Relaxed point defects in Lu2Ru2O7 (Fd-3m)

Each is one defect in a periodic cell, named by the atoms that it adds and removes. Nearby atoms may have rearranged, and its site needn't be the most stable one. Unless it was free, the lattice is the bulk crystal's, which may come from another functional.

One O vacancy (Lu16O55Ru16), relaxed in r2SCAN:
87
Lattice="-10.053 0 0 5.0265 -5.0265 -10.0462 0 -20.106 -20.0924" pbc="T T T"
O -3.757 -23.891 -28.896
Lu -5.03 -22.645 -27.642
O -3.387 -21.385 -26.365
Lu -7.489 -22.607 -25.099
Lu 4.975 -20.118 -25.099
O -1.256 -21.363 -24.235
O -3.745 -21.764 -23.865
O 1.232 -20.961 -23.865
O -3.808 -18.879 -23.882
O -6.283 -21.363 -23.478
Lu -2.512 -20.087 -22.615
Ru 2.482 -20.082 -22.614
Lu -5.027 -17.609 -22.607
O 1.281 -18.87 -21.731
O -6.259 -19.183 -21.366
O -1.258 -18.505 -21.356
O -3.761 -18.835 -20.988
Ru -5.014 -20.101 -20.109
Lu 0.015 -20.109 -20.131
Lu -7.52 -17.625 -20.122
Ru -2.512 -17.587 -20.096
Ru -0.001 -15.085 -20.096
O -1.257 -16.336 -19.211
O -3.767 -16.681 -18.851
O 1.254 -15.991 -18.851
O -5.92 -18.842 -18.85
O -1.58 -18.843 -18.846
O -6.283 -16.336 -18.492
Ru -5.016 -17.557 -17.605
Lu -2.51 -15.054 -17.596
Ru 2.502 -15.115 -17.606
O 1.212 -13.863 -16.722
O -1.256 -16.336 -16.353
O -6.299 -14.184 -16.368
O -4.153 -16.314 -16.318
O -1.284 -13.452 -16.318
O 3.77 -11.31 -16.268
O -3.8 -13.798 -15.96
Lu 2.415 -12.669 -15.222
Ru -5.038 -15.057 -15.077
Ru -2.553 -12.534 -15.061
Ru 0.04 -10.085 -15.061
O -1.256 -11.31 -14.171
O -6.03 -13.681 -13.872
O -3.903 -11.593 -13.878
O 1.39 -11.026 -13.878
O 3.517 -8.938 -13.872
O -1.641 -13.809 -13.829
Ru -5.116 -12.48 -12.581
Ru -7.449 -10.139 -12.581
Lu -2.513 -10.037 -12.561
Lu -5.027 -7.559 -12.569
Ru 0.032 -7.564 -12.567
O 1.232 -8.775 -11.685
O -8.413 -11.309 -11.318
O -4.154 -11.31 -11.318
O -1.257 -11.31 -11.316
O -6.281 -9.141 -11.31
O -1.28 -8.463 -11.32
O -3.421 -6.316 -11.331
O -3.778 -8.81 -10.942
Lu -0.02 -10.021 -10.076
Ru -2.525 -7.545 -10.063
Lu 2.499 -7.537 -10.084
O -1.257 -6.283 -9.168
O -8.809 -8.781 -8.804
O -5.96 -8.802 -8.8
O -1.62 -8.804 -8.804
O -3.772 -6.671 -8.803
O 1.259 -5.896 -8.803
O -6.283 -6.283 -8.456
Ru -5.054 -7.539 -7.562
Ru 2.541 -5.027 -7.562
Lu -0.02 -7.543 -7.547
Lu -2.492 -5.024 -7.547
O 1.301 -3.73 -6.675
O -8.414 -6.278 -6.33
O -4.152 -6.288 -6.33
O -6.255 -4.141 -6.272
O -1.241 -3.409 -6.322
O -3.74 -3.795 -5.913
Lu 0.099 -4.924 -5.176
Ru -2.502 -2.536 -5.031
O -5.899 -3.784 -3.783
O -8.759 -3.74 -3.789
O -1.257 -1.256 -1.281
O -4.119 -1.223 -1.285

One interstitial He atom (HeLu8O28Ru8), relaxed in r2SCAN with the lattice free:
45
Lattice="5.0447 5.0437 0.0165 5.0272 -5.0263 -0.0013 -0.0152 -0.0178 -10.0648" pbc="T T T"
Ru 5 -0.011 -10.052
Lu 10.025 0.018 -10.036
O 3.725 -1.267 -9.174
O 8.425 1.212 -8.86
O 6.192 3.391 -8.881
O 6.258 -3.772 -8.788
O 6.251 -0.895 -8.788
O 4.085 1.255 -8.79
O 8.761 -1.26 -8.42
Lu 5.028 -2.494 -7.523
He 2.571 -2.407 -7.47
Ru 7.516 -0.001 -7.544
Lu 2.534 0.07 -7.505
Ru 5.007 2.53 -7.548
O 6.211 1.214 -6.662
O 6.659 -1.258 -6.279
O 8.784 0.942 -6.294
O 3.741 1.642 -6.277
O 5.916 3.791 -6.304
O 3.821 -1.181 -6.23
O 6.271 -3.75 -5.912
Ru 5.016 -5.02 -5.053
Lu 2.555 -2.47 -4.979
Ru 7.533 -2.48 -5.009
Lu 5.046 0.067 -5.015
O 8.802 -1.225 -4.139
O 4.124 -3.749 -3.79
O 6.287 -1.587 -3.751
O 1.254 -0.857 -3.798
O 3.433 1.286 -3.755
O 6.315 1.315 -3.752
O 3.756 -1.244 -3.385
Ru 5.028 -2.487 -2.509
Ru 2.499 0.018 -2.514
Lu 7.562 0.045 -2.5
Lu 5.019 2.53 -2.495
O 6.278 -3.749 -1.623
O 3.751 -3.405 -1.287
O 1.614 -1.252 -1.296
O 5.897 -1.241 -1.239
O 8.794 -1.233 -1.241
O 3.76 0.922 -1.244
O 6.277 1.269 -0.882
Lu 7.538 -2.509 0.003
Ru 7.527 2.541 -0.009

One interstitial Be atom (BeLu16O56Ru16, net moment 0.1 μB), relaxed in r2SCAN with the lattice free:
89
Lattice="-10.0861 -0.0144 -0.0105 -5.0254 5.025 10.0652 0.0498 20.1505 20.1299" pbc="T T T"
O -1.618 1.263 1.263
Lu -0.011 2.516 2.524
O -4.253 3.734 3.755
O -1.3 3.821 3.823
Be -2.847 5.36 5.385
O -6.302 3.748 5.93
O -3.611 4.222 6.113
O -8.818 3.407 6.278
O -5.984 6.296 6.292
O -11.325 3.737 6.763
Ru -5.026 7.553 7.547
Lu -7.556 5.046 7.566
Lu -9.971 7.598 7.613
Ru -12.569 4.99 7.669
O -3.768 6.309 8.481
O -11.302 5.966 8.784
O -6.286 6.636 8.807
O -8.441 8.796 8.799
O -8.798 6.294 9.17
Ru -10.073 5.035 10.038
Lu -5.046 5.054 10.062
Ru -7.541 7.542 10.07
Lu -2.512 7.565 10.075
Ru -5.007 10.06 10.069
O -6.266 8.794 10.964
O -13.869 6.288 11.327
O -11.007 6.28 11.311
O -8.8 8.444 11.317
O -3.762 9.178 11.324
O -8.811 11.339 11.334
O -5.927 11.326 11.319
O -11.327 8.81 11.671
Lu -7.497 10.046 12.465
Ru -10.084 7.534 12.562
Ru -2.49 10.077 12.571
O -3.737 11.345 13.473
O -13.473 8.782 13.812
O -11.305 11.001 13.81
O -6.239 11.77 13.815
O -8.447 13.814 13.803
O -8.603 11.126 14.297
Lu -14.981 10.037 15.032
Ru -10.198 10.023 15.056
Lu -2.483 12.608 15.11
Ru -7.504 12.713 15.065
O -6.243 13.835 15.999
O -6.72 11.148 16.169
O -5.926 16.357 16.346
O -13.859 11.327 16.354
O -8.787 13.512 16.354
O -3.745 14.221 16.367
O -1.579 16.367 16.362
O -11.312 13.841 16.722
Lu -7.528 15.12 17.632
Ru -2.489 15.109 17.624
Ru -4.997 17.631 17.623
Lu -10.106 17.52 17.67
O -3.731 16.355 18.514
O -8.453 18.841 18.84
O -9.156 13.843 18.864
O -6.267 13.85 18.877
O -11.302 16.006 18.872
O -6.262 16.706 18.875
O -4.096 18.88 18.876
O -8.792 16.35 19.238
Lu -5.028 15.12 20.147
Ru -7.537 17.624 20.116
Lu -2.487 17.644 20.14
O -6.266 18.892 20.994
O -6.609 16.373 21.378
O -8.775 18.526 21.366
O -3.753 19.251 21.387
O -11.3 18.88 21.733
Lu -5.08 17.698 22.518
Ru -10.026 17.641 22.634
Ru -2.479 20.133 22.628
Lu -7.516 20.172 22.638
O -3.737 21.38 23.534
O -9.131 18.89 23.898
O -6.263 18.89 23.898
O -11.29 21.031 23.883
O -6.269 21.736 23.903
O -8.796 21.415 24.274
Lu -12.526 22.523 25.11
Ru -10.016 20.132 25.156
Lu -5.025 20.157 25.171
Ru -7.515 22.648 25.16
O -13.829 21.403 26.422
O -6.251 23.92 28.939

One interstitial F atom (FLu16O56Ru16, net moment 1 μB), relaxed in r2SCAN with the lattice free:
89
Lattice="0.0433 10.0685 0.04 5.0269 5.0159 -10.0247 -20.1113 -0.0067 20.0441" pbc="T T T"
O 4.058 14.081 -8.229
Ru 2.563 5.073 -7.508
O 1.737 13.916 -6.161
O 1.348 11.298 -5.828
Lu 2.531 7.582 -5.006
O 1.252 6.315 -3.775
O 1.247 3.398 -3.743
O 1.277 9.185 -3.731
O -0.869 11.307 -3.746
O -1.237 13.818 -3.354
Lu -0.011 7.532 -2.462
Lu -2.483 10.05 -2.472
Ru 0.027 12.573 -2.471
O -3.433 13.784 -1.266
O -1.303 5.909 -1.167
O -1.282 8.76 -1.162
O -1.233 11.648 -1.233
O -3.743 11.285 -0.851
Lu -2.693 7.476 -0.055
Ru -5.003 10.02 0.025
Ru -2.502 12.582 0.006
O -1.341 3.903 0.845
O -4.128 6.144 1.117
O -3.809 3.352 1.226
O -1.6 1.371 1.266
O -3.671 9.212 1.262
O -5.917 11.264 1.28
O -6.286 13.757 1.61
F -2.44 7.15 2.138
Lu -2.703 4.961 2.453
Lu -7.469 9.993 2.482
Ru -5.019 12.551 2.526
Lu -4.73 7.609 2.594
O -3.785 1.275 3.373
O -4.155 3.772 3.74
O -6.204 5.911 3.694
O -6.173 8.779 3.773
O -6.262 11.648 3.808
O -8.38 13.826 3.799
O -8.792 11.347 4.18
Lu -5.041 0.028 5.01
Ru -7.546 2.505 5.025
Ru -5.008 5.034 5.025
Lu -7.457 7.491 4.987
Ru -10.017 10.071 5.027
O -6.273 3.775 5.905
O -6.633 1.261 6.302
O -8.787 3.385 6.282
O -8.761 6.268 6.274
O -8.774 9.191 6.279
O -10.942 11.317 6.257
O -11.291 13.814 6.641
Lu -10.062 7.496 7.499
Ru -7.525 10.044 7.546
Ru -10.039 12.56 7.524
O -8.829 1.23 8.352
O -11.402 8.709 8.707
O -11.314 11.639 8.727
O -9.179 3.741 8.774
O -11.312 5.869 8.798
O -13.463 13.807 8.807
O -13.81 11.283 9.087
Lu -15.096 4.992 10.049
Lu -12.585 7.473 10.026
Lu -10.157 9.968 9.953
Ru -12.532 12.548 10.041
Ru -15.036 10.068 10.06
O -11.233 3.681 10.921
O -11.915 1.112 11.134
O -13.725 3.424 11.289
O -13.824 6.255 11.311
O -13.82 9.109 11.295
O -15.432 11.352 11.337
Ru -14.979 2.558 12.584
Lu -15.074 7.541 12.557
Ru -12.531 10.037 12.559
O -13.722 1.272 13.464
O -14.076 3.8 13.8
O -16.33 5.995 13.807
O -16.353 8.888 13.753
O -16.039 11.839 14.055
Lu -15.073 0.02 15.014
Ru -17.542 2.522 15.053
O -16.322 3.799 15.936
O -16.685 1.25 16.341
Lu -17.606 5.023 17.496
Ru -17.57 10.049 17.575
O -18.846 1.259 18.417
O -19.305 3.756 18.827

One interstitial Na atom (Lu16NaO56Ru16, net moment 0.3 μB), relaxed in r2SCAN with the lattice free:
89
Lattice="-10.0901 0.0198 -0.0205 -5.0344 5.0349 10.0592 0.0015 20.1399 20.1189" pbc="T T T"
O -8.465 3.736 3.811
Lu -2.756 2.605 4.909
Na -10.1 2.571 4.99
O -6.234 3.777 5.909
O -3.749 4.154 6.245
O -8.832 6.272 6.257
O -5.956 6.302 6.285
O -8.657 3.3 6.426
O -11.273 3.744 6.635
Ru -12.566 5.012 7.504
Lu -7.56 5 7.518
Lu -10.072 7.534 7.554
Ru -5.027 7.549 7.552
O -3.755 6.267 8.411
O -11.326 5.924 8.777
O -6.286 6.635 8.802
O -8.458 8.802 8.764
O -4.146 8.794 8.814
O -1.253 8.795 8.794
O -8.825 6.291 9.151
Lu -15.099 5.043 10.006
Lu -12.585 7.526 10.009
Ru -7.583 7.552 10.012
Lu -0.033 10.07 10.079
O -6.336 8.848 10.891
O -13.872 6.313 11.3
O -11.012 6.297 11.293
O -6.652 6.308 11.295
O -8.839 8.46 11.27
O -3.803 9.179 11.315
O -1.64 11.315 11.349
O -11.371 8.808 11.671
Lu -5.146 7.632 12.315
Ru -10.093 7.564 12.522
Lu -7.586 10.122 12.52
Ru -12.633 10.05 12.581
O -3.81 11.315 13.437
O -6.317 8.845 13.793
O -9.211 8.861 13.771
O -11.373 10.984 13.833
O -6.346 11.73 13.772
O -4.141 13.801 13.81
O -1.264 13.849 13.844
O -8.848 11.372 14.175
Lu -5.143 10.331 14.976
Ru -10.084 10.104 15.076
Lu -12.564 12.581 15.097
Ru -7.595 12.622 15.076
Ru -5.003 15.015 15.106
Lu -10.081 15.094 15.095
O -6.303 13.809 15.966
O -6.653 11.326 16.318
O -8.825 13.495 16.348
O -3.754 14.14 16.352
O -1.531 16.335 16.356
O -5.846 16.245 16.454
O -11.331 13.842 16.723
Ru -12.593 15.097 17.596
Lu -7.498 15.132 17.572
Lu -10.069 17.603 17.611
Ru -4.996 17.591 17.691
O -3.753 16.33 18.552
O -11.327 16.023 18.831
O -8.422 18.875 18.827
O -6.289 16.694 18.91
O -4.12 18.879 18.916
O -1.241 18.868 18.854
O -8.809 16.371 19.208
Ru -10.063 15.125 20.078
Lu -12.597 17.649 20.109
Ru -7.554 17.627 20.12
Ru -5.029 20.131 20.132
O -6.279 18.865 21.012
O -10.998 16.387 21.336
O -8.818 18.541 21.343
O -13.886 16.399 21.355
O -3.766 19.275 21.416
O -11.326 18.921 21.728
Lu -5.074 17.626 22.62
Ru -10.071 17.655 22.581
Ru -12.575 20.175 22.637
Lu -7.569 20.174 22.662
O -3.76 21.435 23.492
O -13.482 18.939 23.902
O -11.281 21.095 23.904
O -6.239 21.742 23.879
O -8.681 21.272 24.345
Ru -7.456 22.63 25.171
O -13.824 21.419 26.372

One interstitial C atom (CLu16O56Ru16, net moment 2 μB), relaxed in r2SCAN with the lattice free:
89
Lattice="-0.038 10.0603 -0.0366 5.0016 4.9747 10.0283 20.136 -0.1486 20.0667" pbc="T T T"
O 1.222 1.253 1.243
O 1.213 4.127 1.244
Lu 2.38 10.049 2.536
O 3.755 5.872 3.759
Ru 2.504 2.492 4.982
Lu 2.517 7.498 4.957
O 3.798 3.701 5.882
O 4.12 6.233 6.214
O 3.379 11.257 6.193
O 6.262 8.364 6.26
O 3.729 8.735 6.611
Ru 7.527 4.921 7.535
Ru 4.995 7.47 7.502
Lu 4.962 12.491 7.459
O 6.282 6.217 8.381
O 6.6 3.639 8.703
O 5.87 8.749 8.746
O 8.684 5.695 9.063
O 6.284 11.211 9.169
Ru 7.524 2.471 9.988
Lu 7.408 7.561 10.003
C 9.174 5.211 10.237
O 8.665 4.047 10.726
O 8.952 6.194 11.206
O 11.257 8.315 11.231
O 6.229 13.384 11.236
O 8.435 11.366 11.279
O 11.223 3.773 11.46
O 8.757 8.757 11.614
Ru 12.519 4.894 12.503
Ru 10.039 7.468 12.511
Ru 7.499 10 12.499
Lu 10.076 12.329 12.635
O 11.273 6.176 13.41
O 8.748 6.555 13.75
O 8.753 13.73 13.688
O 13.857 1.503 13.825
O 13.794 5.813 13.769
O 10.929 8.678 13.756
O 13.812 8.68 13.77
O 11.704 3.653 13.861
O 11.309 11.177 14.15
Lu 10.038 4.932 15.011
Lu 12.576 7.394 15.013
Ru 10.049 9.93 15.021
Lu 15.085 -0.091 15.05
Ru 12.551 12.462 15.054
O 13.809 3.714 15.918
O 11.304 6.168 16.29
O 14.192 6.211 16.299
O 11.327 9.084 16.252
O 13.488 11.24 16.388
O 13.827 8.707 16.681
Lu 15.14 2.536 17.409
Lu 12.562 4.927 17.555
Ru 15.112 7.469 17.563
O 16.34 6.171 18.399
O 13.77 13.668 18.743
O 16.727 3.731 18.823
O 13.826 6.536 18.803
O 16.185 8.695 18.801
O 16.246 11.364 18.809
Lu 17.637 7.301 19.997
Lu 20.048 9.917 20.033
Ru 17.506 12.367 19.983
Lu 15.034 14.938 20.015
Ru 20.104 4.855 20.056
Ru 16.266 10.128 20.23
O 18.832 3.58 20.919
O 16.348 6.073 21.309
O 19.188 6.095 21.313
O 18.502 11.194 21.342
O 18.819 8.622 21.633
Lu 17.622 4.814 22.514
Ru 20.093 7.385 22.537
Lu 20.052 12.409 22.519
O 21.371 6.138 23.406
O 21.769 3.63 23.811
O 20.959 8.653 23.791
O 21.315 11.175 24.137
Ru 20.067 9.923 25.036
O 21.391 6.123 26.248
O 21.358 9.014 26.27
O 21.335 13.295 26.276
Lu 22.681 4.815 27.484
Ru 22.614 9.876 27.547
O 23.895 6.395 28.823
O 23.898 10.774 28.79
O 23.883 13.606 28.773
